Relaxed structures: Pm-3m Rb3AuO(110) on F-43m GaN(110)

1 cell of Rb3AuO(110) on 3 of GaN(110), with [001] along [1-1-2]; the film is strained by +0.8% and +0.8% in the plane and −0.5% along its normal. The learned potential PET-MAD placed the film on the substrate, for up to three pairs of terminations. DFT then relaxed up to 6 Å on each side of the interface, with the rest of the substrate held and the rest of the film rigid, and the same atoms of each slab alone.

The interface (6 Au, 36 Ga, 36 N, 6 O and 18 Rb atoms), relaxed in r2SCAN+rVV10:
102
Lattice="3.1795 4.4965 0 -6.359 4.4965 0 0 0 53.76" pbc="T T F"
N -3.177 3.362 6.737
N 0.003 3.362 6.737
N -3.177 7.858 6.737
Ga -1.588 2.466 6.965
Ga 1.592 2.466 6.965
Ga -1.588 6.962 6.965
Ga 0.002 0.015 8.294
Ga -3.177 4.512 8.294
Ga 0.002 4.512 8.294
N -4.768 5.612 8.335
N -1.588 5.612 8.335
N 1.591 5.612 8.335
Ga -1.589 2.258 9.946
Ga 1.591 2.258 9.946
N -3.179 3.382 9.919
N 0.001 3.382 9.919
Ga -1.589 6.754 9.946
N -3.179 7.878 9.919
Ga 0 0 11.512
N -1.59 1.124 11.512
Ga -3.179 4.497 11.512
Ga 0 4.497 11.512
N -4.769 5.621 11.512
N -1.59 5.621 11.512
Ga -1.59 2.248 13.102
Ga 1.59 2.248 13.102
N -3.179 3.372 13.102
N 0 3.372 13.102
Ga -1.59 6.745 13.102
N -3.179 7.869 13.102
Ga 0 0 14.692
N -1.59 1.124 14.692
Ga -3.179 4.497 14.692
Ga 0 4.497 14.692
N -4.769 5.621 14.692
N -1.59 5.621 14.692
Ga -1.59 2.248 16.282
Ga 1.59 2.248 16.282
N -3.179 3.372 16.282
N 0 3.372 16.282
Ga -1.59 6.745 16.282
N -3.179 7.869 16.282
Ga 0 0 17.871
N -1.59 1.124 17.871
Ga -3.179 4.497 17.871
Ga 0 4.497 17.871
N -4.769 5.621 17.871
N -1.59 5.621 17.871
Ga -1.602 2.261 19.444
N 0.004 3.358 19.441
N -3.182 3.391 19.481
Ga -4.766 6.729 19.47
Ga -1.586 6.753 19.457
N -3.186 7.865 19.46
N -1.597 1.138 21.026
Ga 0.001 4.504 20.979
Ga 3.165 4.503 21.026
N -1.582 5.632 21.033
Ga -3.175 4.506 21.106
N -4.779 5.614 21.065
Ga -1.611 2.312 22.608
N 0.017 3.346 22.598
Ga -1.587 6.783 22.643
N -3.2 7.837 22.626
N -3.186 3.41 22.724
Ga -4.758 6.692 22.707
Ga -0.013 4.808 23.805
Ga 0.011 0.136 24.019
N 1.599 5.603 24.148
N -1.594 5.64 24.162
N -4.795 5.61 24.317
Ga -3.163 4.573 24.463
Rb -0.429 2.71 25.922
O -2.889 3.969 26.204
Rb -1.355 6.441 26.704
Au 2.268 4.137 26.924
Rb -4.525 5.459 28.115
Rb -1.74 3.124 28.803
O 0.156 1.945 30.324
Rb 1.746 4.194 30.324
Au -1.433 6.442 30.324
Rb -1.433 3.069 32.245
Rb -4.613 5.318 32.245
O -3.023 4.194 34.166
Au 1.746 4.194 34.166
Rb -1.433 6.442 34.166
Rb -1.433 3.069 36.087
Rb -4.613 5.318 36.087
O 0.156 1.945 38.008
Rb 1.746 4.194 38.008
Au -1.433 6.442 38.008
Rb -1.433 3.069 39.929
Rb -4.613 5.318 39.929
O -3.023 4.194 41.85
Au 1.746 4.194 41.85
Rb -1.433 6.442 41.85
Rb -4.826 5.463 43.495
Rb -1.63 3.206 44.018
Au -1.693 6.628 45.43
O 0.239 1.883 45.679
Rb 1.386 4.447 45.707
Rb -4.466 5.217 47.16

The strained slab of Pm-3m Rb3AuO(110) alone (6 Au, 6 O and 18 Rb atoms), relaxed in r2SCAN+rVV10:
30
Lattice="3.1795 4.4965 0 -6.359 4.4965 0 0 0 35.84" pbc="T T F"
Rb -1.301 2.977 6.848
O -2.957 4.143 8.323
Rb -1.814 6.709 8.291
Au 1.47 4.389 8.577
Rb -4.824 5.464 9.992
Rb -1.664 3.226 10.509
O 0.137 1.958 12.156
Rb 1.727 4.206 12.156
Au -1.453 6.454 12.156
Rb -1.453 3.082 14.077
Rb -4.632 5.33 14.077
O -3.043 4.206 15.998
Au 1.727 4.206 15.998
Rb -1.453 6.454 15.998
Rb -1.453 3.082 17.919
Rb -4.632 5.33 17.919
O 0.137 1.958 19.84
Rb 1.727 4.206 19.84
Au -1.453 6.454 19.84
Rb -1.453 3.082 21.761
Rb -4.632 5.33 21.761
O -3.043 4.206 23.682
Au 1.727 4.206 23.682
Rb -1.453 6.454 23.682
Rb -4.846 5.475 25.327
Rb -1.649 3.219 25.85
Au -1.713 6.64 27.262
O 0.22 1.896 27.511
Rb 1.367 4.459 27.539
Rb -4.486 5.229 28.992
